Relaxed surfaces of LuFeMgO4 (R3m)

Miller indices refer to the conventional cell with roughly a = 3.4 Å, c = 25.0 Å. A slab's termination, or an adsorbate's site, needn't be the most stable one. Unless it was free, the lattice is the bulk crystal's, which may come from another functional.

A (10-11) slab (4 Fe, 4 Lu, 4 Mg and 16 O atoms), relaxed in r2SCAN+U with the first 14 atoms held:
28
Lattice="3.4134 0 0 -1.7067 8.4346 0 0 0 25.7737" pbc="T T F"
O 1.707 8.339 10.559
Mg 1.707 6.368 10.791
O 1.707 4.115 11.046
Lu 1.707 1.021 11.421
O 0 6.116 11.815
Fe 0 4.146 12.068
O 0 2.221 12.275
O 1.707 0.25 13.499
Mg 0 6.713 13.731
O 0 4.46 13.986
Lu 0 1.366 14.361
O 1.707 6.461 14.754
Fe 1.707 4.491 15.008
O 1.707 2.566 15.214
O 0 7.94 7.69
Mg 0 6.011 8.05
O 0 3.924 8.151
Lu 0 0.511 8.496
O 1.707 5.845 8.932
Fe 1.707 3.77 9.051
O 1.707 1.842 9.312
O 0 0.735 16.583
Mg 1.707 7.178 16.716
O 1.707 4.531 16.906
Lu 1.707 2.052 17.291
O 0 6.625 17.612
Fe 0 4.802 17.848
O 0 2.994 18.347

A (11-20) slab (12 Fe, 12 Lu, 12 Mg and 48 O atoms), relaxed in r2SCAN+U:
84
Lattice="5.9193 0 0 -1.9669 16.754 0 0 0 23.7735" pbc="T T F"
O 2.871 3.548 7.587
O 3.017 7.252 7.579
O -1.072 11.925 7.587
O -0.926 15.629 7.579
O 4.725 1.092 7.685
O 4.993 5.207 7.727
O 0.782 9.469 7.685
O 1.05 13.584 7.727
Mg 4.758 3.034 7.803
Fe 3.109 5.392 7.77
Lu -0.963 8.272 7.779
Mg 0.815 11.411 7.803
Fe -0.834 13.769 7.77
Lu 1.013 16.649 7.779
Lu 5.907 0.053 9.192
Lu 1.964 8.43 9.192
O 2.003 1.004 9.251
Mg 1.97 3.016 9.286
Fe 0.052 5.316 9.338
O 0.01 7.3 9.339
O 3.979 9.381 9.251
Mg 3.947 11.393 9.286
Fe 2.028 13.693 9.338
O 1.986 15.677 9.339
O 0.016 3.314 9.38
O 1.97 5.304 9.403
O 1.992 11.691 9.38
O 3.946 13.681 9.403
O 4.95 1.009 11.014
O 2.975 3.352 11.002
O 4.938 5.271 11.047
O 2.982 7.328 11.01
O 1.007 9.386 11.014
O -0.968 11.729 11.002
O 0.995 13.648 11.047
O -0.961 15.705 11.01
Lu 2.975 0.017 11.091
Mg 4.94 2.989 11.075
Fe 3 5.377 11.053
Lu -0.968 8.394 11.091
Mg 0.997 11.366 11.075
Fe -0.943 13.754 11.053
Lu 0.016 0.017 12.682
Mg 1.981 2.989 12.698
O 1.978 5.271 12.726
Fe 0.041 5.377 12.72
Lu 1.992 8.394 12.682
Mg 3.957 11.366 12.698
O 3.954 13.648 12.726
Fe 2.017 13.754 12.72
O 1.991 1.009 12.759
O 0.015 3.352 12.772
O 0.022 7.328 12.764
O 3.967 9.386 12.759
O 1.991 11.729 12.772
O 1.998 15.705 12.764
O 2.976 3.314 14.393
Fe 3.011 5.316 14.435
O 4.93 5.304 14.371
O 2.97 7.3 14.435
O -0.967 11.691 14.393
Fe -0.932 13.693 14.435
O 0.987 13.681 14.371
O -0.973 15.677 14.435
O 4.962 1.004 14.523
Mg 4.93 3.016 14.487
O 1.019 9.381 14.523
Mg 0.987 11.393 14.487
Lu 2.947 0.053 14.582
Lu 4.923 8.43 14.582
Mg 1.798 3.034 15.97
O 2.033 5.207 16.047
Fe 0.15 5.392 16.003
Lu 1.996 8.272 15.995
Mg 3.774 11.411 15.97
O 4.009 13.584 16.047
Fe 2.126 13.769 16.003
Lu -1.947 16.649 15.995
O 1.766 1.092 16.088
O 3.742 9.469 16.088
O -0.089 3.548 16.186
O 0.058 7.252 16.195
O 1.888 11.925 16.186
O 2.034 15.629 16.195

A (0001) slab (8 Fe, 8 Lu, 8 Mg and 32 O atoms, net moment 0.6 μB), relaxed in r2SCAN+U with the first 20 atoms held:
56
Lattice="5.9193 0 0 0 6.8268 0 0 0 30.0965" pbc="T T F"
Mg 1.981 0 13.729
Mg 4.941 1.707 13.729
Mg 1.981 3.413 13.729
Mg 4.941 5.12 13.729
O 0.009 0 14.099
O 2.968 1.707 14.099
O 0.009 3.413 14.099
O 2.968 5.12 14.099
O 1.972 0 15.997
O 4.932 1.707 15.997
O 1.972 3.413 15.997
O 4.932 5.12 15.997
Fe 0.031 0 16.086
Fe 2.99 1.707 16.086
Fe 0.031 3.413 16.086
Fe 2.99 5.12 16.086
O 0.012 0 18.021
O 2.971 1.707 18.021
O 0.012 3.413 18.021
O 2.971 5.12 18.021
O 0.175 3.413 7.292
O 5.909 0 7.38
O 2.943 1.588 7.353
O 2.943 5.239 7.353
Fe 3.958 0 7.723
Fe 1.051 1.692 7.71
Fe 4.12 3.413 7.725
Fe 1.051 5.135 7.71
O 3.966 0 9.616
O 0.99 1.708 9.608
O 3.95 3.413 9.648
O 0.99 5.119 9.608
Lu 0.016 0 10.77
Lu 2.973 1.717 10.757
Lu 0 3.413 10.769
Lu 2.973 5.11 10.757
O 1.984 0 11.716
O 4.943 1.701 11.723
O 1.976 3.413 11.722
O 4.943 5.126 11.723
Lu 1.984 0 19.162
Lu 4.943 1.707 19.162
Lu 1.984 3.413 19.162
Lu 4.943 5.12 19.162
O 3.957 0 20.098
O 0.997 1.707 20.098
O 3.957 3.413 20.098
O 0.997 5.12 20.098
Mg 3.96 0 22.11
Mg 1 1.707 22.11
Mg 3.96 3.413 22.11
Mg 1 5.12 22.11
O 1.988 0 22.341
O 4.948 1.707 22.34
O 1.988 3.413 22.341
O 4.948 5.12 22.34

A (10-14) slab (8 Fe, 8 Lu, 8 Mg and 32 O atoms), relaxed in r2SCAN+U with the first 22 atoms held:
56
Lattice="6.8329 0 0 -3.4097 9.2591 0 0 0 25.9843" pbc="T T F"
Fe -1.687 6.117 11.128
Fe 1.73 6.117 11.128
O 1.708 1.344 11.184
O 5.125 1.344 11.184
O 1.711 4.315 11.965
O 5.127 4.315 11.965
O -0.005 6.449 12.044
O 3.412 6.449 12.044
Mg 0.003 4.4 13.014
Mg 3.42 4.4 13.014
O 0.008 9.123 12.971
O 3.425 9.123 12.971
Lu 1.71 1.272 13.397
Lu 5.126 1.272 13.397
Fe 0.025 7.376 13.804
Fe 3.441 7.376 13.804
O 0.003 2.604 13.859
O 3.419 2.604 13.859
O 0.006 5.574 14.64
O 3.422 5.574 14.64
O -1.71 7.709 14.719
O 1.707 7.709 14.719
O -0.007 6.314 7.384
O 3.41 6.314 7.384
Lu -1.711 7.613 8.181
Lu 1.706 7.613 8.181
Fe 0.011 4.879 8.499
Fe 3.427 4.88 8.499
O -0.001 8.897 8.47
O 3.416 8.897 8.47
O -0.005 3.245 9.343
O 3.412 3.245 9.343
O -1.727 5.445 9.322
O 1.69 5.445 9.322
Mg 1.705 3.111 10.317
Mg 5.121 3.111 10.317
O -1.705 7.881 10.386
O 1.711 7.881 10.386
Lu -0.003 0.044 10.573
Lu 3.413 0.044 10.573
O 1.714 1.183 15.654
O 5.13 1.183 15.654
Mg -1.701 5.573 15.669
Mg 1.715 5.573 15.669
Lu 0.005 2.669 15.975
Lu 3.421 2.669 15.975
Fe -1.691 8.741 16.386
Fe 1.726 8.741 16.386
O 1.713 3.799 16.476
O 5.13 3.799 16.476
O 0.014 8.82 17.274
O 3.431 8.82 17.274
O -1.694 6.584 17.406
O 1.722 6.584 17.406
Mg 0.014 7.01 17.921
Mg 3.43 7.01 17.921
